Relaxed structures: Fdd2 Y3Ge5(010) on Fm-3m Cu(110)

2 cells of Y3Ge5(010) on 9 of Cu(110), with [101] along [1-10]; the film is strained by +4.0% and −0.9% in the plane and −0.6% along its normal. The learned potential PET-MAD placed the film on the substrate, for up to three pairs of terminations. DFT then relaxed up to 6 Å on each side of the interface, with the rest of the substrate held and the rest of the film rigid, and the same atoms of each slab alone.

The interface (90 Cu, 30 Ge and 18 Y atoms), relaxed in r2SCAN+rVV10:
138
Lattice="-7.5718 0 0 -2.5239 -10.7081 0 0 0 38.4" pbc="T T F"
Cu -8.83 -8.925 7.045
Cu -6.306 -8.925 7.045
Cu -3.782 -8.925 7.045
Cu -8.83 -5.356 7.045
Cu -6.306 -5.356 7.045
Cu -3.782 -5.356 7.045
Cu -6.306 -1.787 7.045
Cu -3.782 -1.787 7.045
Cu -1.258 -1.787 7.045
Cu -7.568 -7.141 8.18
Cu -5.044 -7.141 8.18
Cu -2.52 -7.141 8.18
Cu -7.568 -3.571 8.18
Cu -5.044 -3.571 8.18
Cu -2.52 -3.571 8.18
Cu -7.568 -0.002 8.18
Cu -5.044 -0.002 8.18
Cu -2.52 -0.002 8.18
Cu -8.829 -8.923 9.477
Cu -6.305 -8.923 9.477
Cu -3.781 -8.923 9.477
Cu -8.829 -5.354 9.477
Cu -6.305 -5.354 9.477
Cu -3.781 -5.354 9.477
Cu -6.305 -1.784 9.477
Cu -3.781 -1.784 9.477
Cu -1.257 -1.784 9.477
Cu -7.57 -7.139 10.712
Cu -5.046 -7.139 10.712
Cu -2.523 -7.139 10.712
Cu -7.57 -3.57 10.712
Cu -5.046 -3.57 10.712
Cu -2.523 -3.57 10.712
Cu -7.57 0 10.712
Cu -5.046 0 10.712
Cu -2.523 0 10.712
Cu -8.834 -8.924 11.95
Cu -6.31 -8.924 11.95
Cu -3.786 -8.924 11.95
Cu -6.31 -5.354 11.95
Cu -3.786 -5.354 11.95
Cu -1.262 -5.354 11.95
Cu -6.31 -1.785 11.95
Cu -3.786 -1.785 11.95
Cu -1.262 -1.785 11.95
Cu -7.572 -10.707 13.232
Cu -2.527 -10.707 13.216
Cu -7.575 -7.163 13.232
Cu -5.052 -7.158 13.195
Cu -2.522 -7.159 13.205
Cu -7.576 -3.554 13.205
Cu -5.048 -3.553 13.197
Cu -2.52 -3.548 13.225
Cu -2.53 0 13.232
Cu -6.323 -5.365 14.426
Cu -3.78 -5.353 14.414
Cu -1.265 -5.357 14.446
Cu -8.835 -8.953 14.493
Cu -6.312 -8.957 14.498
Cu -3.792 -8.955 14.473
Cu -6.316 -1.756 14.47
Cu -3.79 -1.755 14.49
Cu -1.264 -1.753 14.492
Cu -5.058 -7.165 15.656
Cu -2.519 -7.176 15.681
Cu -5.055 -3.554 15.655
Cu -7.586 -3.538 15.683
Cu -2.527 -3.526 15.74
Cu -7.579 -10.703 15.8
Cu -2.526 -10.704 15.756
Cu -7.584 -7.194 15.771
Cu -2.522 -0.006 15.808
Cu -6.359 -5.368 16.84
Cu -3.77 -5.359 16.827
Cu -1.267 -5.355 16.883
Cu -3.804 -8.854 17.048
Cu -6.304 -1.854 17.035
Cu -8.836 -8.878 17.109
Cu -6.312 -8.908 17.098
Cu -3.797 -1.807 17.078
Cu -1.26 -1.839 17.095
Cu -5.117 -7 18.094
Cu -2.487 -6.967 18.141
Cu -5.028 -3.722 18.085
Cu -0.011 -0.01 18.148
Cu -7.616 -3.754 18.164
Cu -5.072 -10.688 18.284
Cu -2.521 -3.643 18.278
Cu -5.019 -0.032 18.274
Cu -7.599 -7.053 18.383
Ge -3.779 -5.285 19.587
Ge -6.306 -5.401 19.693
Y -6.286 -2.355 20.142
Ge -8.913 -10.203 20.153
Y -3.804 -8.293 20.152
Ge -1.186 -0.502 20.191
Ge -8.384 -8.051 21.109
Y -1.313 -5.226 21.158
Ge -3.503 -2.979 21.155
Y -6.338 -10.705 21.4
Ge -1.103 -2.401 21.833
Ge -6.004 -7.843 21.927
Y -4.939 -5.26 22.744
Ge -2.794 -7.607 22.799
Y -9.994 -10.595 22.94
Ge -5.36 -2.264 22.905
Ge -5.181 -9.656 23.895
Ge -7.68 -4.374 23.875
Y -7.621 -7.804 24.272
Ge -2.272 -5.621 24.268
Y -2.575 -2.462 24.285
Ge -4.78 -0.27 24.35
Ge -6.029 -5.673 25.66
Ge -0.981 -0.319 25.66
Y -3.798 -7.843 25.754
Y -6.322 -2.489 25.754
Ge -8.943 -9.738 26.037
Ge -3.895 -4.384 26.037
Y -6.198 -10.517 27.119
Y -8.722 -5.163 27.119
Ge -6.779 -7.569 27.179
Ge -1.732 -2.215 27.179
Ge -2.318 -7.636 28.262
Ge -4.841 -2.282 28.262
Y -2.511 -10.656 28.58
Ge -4.747 -8.331 28.617
Y -5.035 -5.302 28.58
Ge -7.271 -2.977 28.617
Y -7.527 -7.956 29.984
Ge -2.244 -5.585 29.972
Y -2.479 -2.602 29.984
Ge -4.768 -0.231 29.972
Ge -4.953 -10.248 30.375
Ge -7.477 -4.894 30.375
Y -3.467 -7.896 31.226
Y -5.991 -2.542 31.226
Ge -9.192 -10.298 31.465
Ge -4.144 -4.944 31.465

The strained slab of Fdd2 Y3Ge5(010) alone (30 Ge and 18 Y atoms), relaxed in r2SCAN+rVV10:
48
Lattice="-7.5718 0 0 -2.5239 -10.7081 0 0 0 25.6" pbc="T T F"
Ge -8.91 -10.338 7.015
Ge -3.864 -4.982 7.013
Ge -6.219 -5.592 7.135
Ge -1.171 -0.237 7.133
Y -3.78 -7.944 7.247
Y -6.303 -2.591 7.247
Ge -8.597 -8.263 8.304
Ge -3.55 -2.91 8.306
Y -6.322 -10.626 8.533
Y -1.276 -5.271 8.533
Ge -6.242 -7.613 8.743
Ge -1.195 -2.256 8.741
Y -9.992 -10.609 9.987
Ge -2.921 -7.63 9.985
Y -4.944 -5.255 9.987
Ge -5.446 -2.276 9.986
Ge -5.155 -9.74 11.072
Ge -7.679 -4.387 11.072
Y -7.601 -7.86 11.361
Ge -2.253 -5.676 11.432
Y -2.553 -2.506 11.361
Ge -4.777 -0.322 11.431
Ge -6.039 -5.698 12.772
Ge -0.991 -0.344 12.772
Y -3.807 -7.869 12.865
Y -6.331 -2.514 12.865
Ge -8.952 -9.763 13.148
Ge -3.904 -4.409 13.148
Y -6.208 -10.542 14.231
Y -8.732 -5.188 14.231
Ge -6.789 -7.594 14.29
Ge -1.741 -2.24 14.29
Ge -2.327 -7.661 15.374
Ge -4.851 -2.307 15.374
Y -2.521 -10.681 15.692
Ge -4.756 -8.357 15.729
Y -5.044 -5.327 15.692
Ge -7.28 -3.002 15.729
Y -7.537 -7.981 17.096
Ge -2.254 -5.61 17.084
Y -2.489 -2.627 17.096
Ge -4.777 -0.256 17.084
Ge -4.962 -10.273 17.487
Ge -7.486 -4.919 17.487
Y -3.476 -7.921 18.337
Y -6 -2.567 18.337
Ge -9.202 -10.323 18.577
Ge -4.154 -4.969 18.577

The interface (90 Cu, 30 Ge and 18 Y atoms), relaxed in r2SCAN+rVV10:
138
Lattice="-7.5718 0 0 -2.5239 -10.7081 0 0 0 38.4" pbc="T T F"
Cu -8.83 -8.925 7.105
Cu -6.306 -8.925 7.105
Cu -3.782 -8.925 7.105
Cu -8.83 -5.356 7.105
Cu -6.306 -5.356 7.105
Cu -3.782 -5.356 7.105
Cu -6.306 -1.787 7.105
Cu -3.782 -1.787 7.105
Cu -1.258 -1.787 7.105
Cu -7.568 -7.141 8.24
Cu -5.044 -7.141 8.24
Cu -2.52 -7.141 8.24
Cu -7.568 -3.571 8.24
Cu -5.044 -3.571 8.24
Cu -2.52 -3.571 8.24
Cu -7.568 -0.002 8.24
Cu -5.044 -0.002 8.24
Cu -2.52 -0.002 8.24
Cu -8.829 -8.923 9.537
Cu -6.305 -8.923 9.537
Cu -3.781 -8.923 9.537
Cu -8.829 -5.354 9.537
Cu -6.305 -5.354 9.537
Cu -3.781 -5.354 9.537
Cu -6.305 -1.784 9.537
Cu -3.781 -1.784 9.537
Cu -1.257 -1.784 9.537
Cu -7.57 -7.139 10.772
Cu -5.046 -7.139 10.772
Cu -2.523 -7.139 10.772
Cu -7.57 -3.57 10.772
Cu -5.046 -3.57 10.772
Cu -2.523 -3.57 10.772
Cu -7.57 0 10.772
Cu -5.046 0 10.772
Cu -2.523 0 10.772
Cu -8.834 -8.924 12.011
Cu -6.31 -8.924 12.011
Cu -3.786 -8.924 12.011
Cu -6.31 -5.354 12.011
Cu -3.786 -5.354 12.011
Cu -1.262 -5.354 12.011
Cu -6.31 -1.785 12.011
Cu -3.786 -1.785 12.011
Cu -1.262 -1.785 12.011
Cu -7.567 -10.691 13.249
Cu -5.043 -10.676 13.275
Cu -2.521 -10.683 13.276
Cu -7.56 -7.127 13.281
Cu -5.041 -7.133 13.296
Cu -2.517 -7.131 13.284
Cu -7.566 -3.6 13.28
Cu -5.049 -3.595 13.273
Cu -2.516 -3.6 13.281
Cu -8.812 -8.868 14.535
Cu -6.308 -1.794 14.496
Cu -3.77 -1.805 14.469
Cu -1.252 -1.789 14.465
Cu -6.294 -8.866 14.556
Cu -3.779 -8.877 14.569
Cu -8.82 -5.389 14.574
Cu -6.287 -5.385 14.569
Cu -3.774 -5.383 14.557
Cu -7.543 -10.685 15.675
Cu -5.039 -10.672 15.754
Cu -10.07 -10.643 15.754
Cu -7.548 -7.098 15.85
Cu -2.506 -7.135 15.845
Cu -7.549 -3.62 15.791
Cu -5.031 -3.605 15.777
Cu -2.475 -3.62 15.787
Cu -5.015 -7.123 15.921
Cu -6.295 -1.764 16.926
Cu -3.741 -1.83 16.87
Cu -1.193 -1.725 16.853
Cu -8.779 -8.999 17.094
Cu -6.248 -8.922 17.128
Cu -3.769 -9.009 17.186
Cu -6.249 -5.293 17.198
Cu -3.736 -5.279 17.158
Cu -1.248 -5.276 17.255
Cu -4.918 -0.143 18.045
Cu -2.493 -7.26 18.248
Cu -7.467 -7.16 18.259
Cu -7.514 -3.413 18.285
Cu -5.055 -3.394 18.322
Cu -2.365 -3.147 18.291
Cu -7.594 -0.172 18.321
Cu -2.503 -0.137 18.275
Cu -4.962 -7.083 18.437
Ge -3.923 -1.658 19.716
Y -3.297 -4.839 20.049
Y -8.461 -9.629 20.126
Ge -8.792 -6.74 20.141
Ge -6.852 -1.789 20.067
Ge -4.659 -7.151 20.882
Y -7.104 -4.593 21.022
Y -4.694 -10.074 21.114
Ge -1.797 -2.343 21.059
Ge -6.979 -7.618 21.536
Y -4.783 -1.988 22.581
Ge -9.619 -10.424 22.655
Ge -4.511 -5.048 22.664
Y -2.308 -7.324 22.751
Ge -2.104 -4.233 22.884
Ge -7.081 -9.736 23.029
Ge -6.538 -4.17 23.991
Ge -4.018 -9.598 24.055
Y -5.953 -7.184 24.223
Y -0.948 -1.849 24.151
Ge -8.721 -6.422 25.235
Ge -3.673 -1.068 25.235
Y -8.621 -9.88 25.517
Y -3.573 -4.526 25.517
Ge -3.283 -7.711 25.61
Ge -5.807 -2.357 25.61
Ge -7.047 -7.697 26.918
Ge -1.999 -2.343 26.918
Y -4.824 -9.879 26.991
Y -7.348 -4.525 26.991
Ge -4.921 -6.387 27.316
Ge -7.445 -1.033 27.316
Ge -7.74 -9.651 28.361
Y -2.181 -7.259 28.353
Ge -2.692 -4.297 28.361
Y -4.705 -1.905 28.353
Ge -3.487 -9.613 29.643
Ge -6.011 -4.258 29.643
Y -6.092 -7.295 29.839
Y -1.044 -1.941 29.839
Ge -5.839 -10.265 30.029
Ge -8.363 -4.911 30.029
Y -8.581 -9.949 31.09
Y -3.533 -4.595 31.09
Ge -3.452 -7.581 31.245
Ge -5.976 -2.227 31.245
Ge -8.678 -6.982 31.36
Ge -3.63 -1.628 31.36

The strained slab of Fdd2 Y3Ge5(010) alone (30 Ge and 18 Y atoms), relaxed in r2SCAN+rVV10:
48
Lattice="-7.5718 0 0 -2.5239 -10.7081 0 0 0 25.6" pbc="T T F"
Ge -8.799 -6.911 7.003
Ge -3.751 -1.556 7.003
Y -8.182 -9.891 7.24
Y -3.134 -4.537 7.239
Ge -4.624 -6.835 8.13
Ge -7.148 -1.481 8.13
Y -4.671 -9.983 8.457
Ge -6.924 -7.624 8.474
Y -7.195 -4.629 8.457
Ge -1.876 -2.27 8.473
Ge -9.446 -10.298 9.87
Y -2.19 -7.285 9.857
Ge -4.398 -4.945 9.869
Y -4.713 -1.931 9.857
Ge -6.986 -9.672 10.266
Ge -1.938 -4.318 10.265
Ge -3.937 -9.556 11.267
Ge -6.459 -4.201 11.267
Y -5.88 -7.155 11.365
Y -0.832 -1.801 11.365
Ge -8.632 -6.393 12.453
Ge -3.584 -1.039 12.453
Y -8.532 -9.851 12.735
Y -3.484 -4.497 12.735
Ge -3.194 -7.682 12.828
Ge -5.718 -2.328 12.828
Ge -6.958 -7.668 14.136
Ge -1.91 -2.314 14.136
Y -4.735 -9.85 14.209
Y -7.259 -4.496 14.209
Ge -4.832 -6.358 14.535
Ge -7.356 -1.004 14.535
Ge -7.651 -9.622 15.579
Y -2.092 -7.23 15.571
Ge -2.603 -4.268 15.579
Y -4.616 -1.876 15.571
Ge -3.398 -9.584 16.862
Ge -5.922 -4.229 16.862
Y -6.003 -7.266 17.057
Y -0.955 -1.912 17.057
Ge -5.75 -10.236 17.247
Ge -8.274 -4.882 17.247
Y -8.492 -9.92 18.308
Y -3.444 -4.566 18.308
Ge -3.363 -7.552 18.463
Ge -5.887 -2.198 18.463
Ge -8.589 -6.953 18.578
Ge -3.541 -1.599 18.578
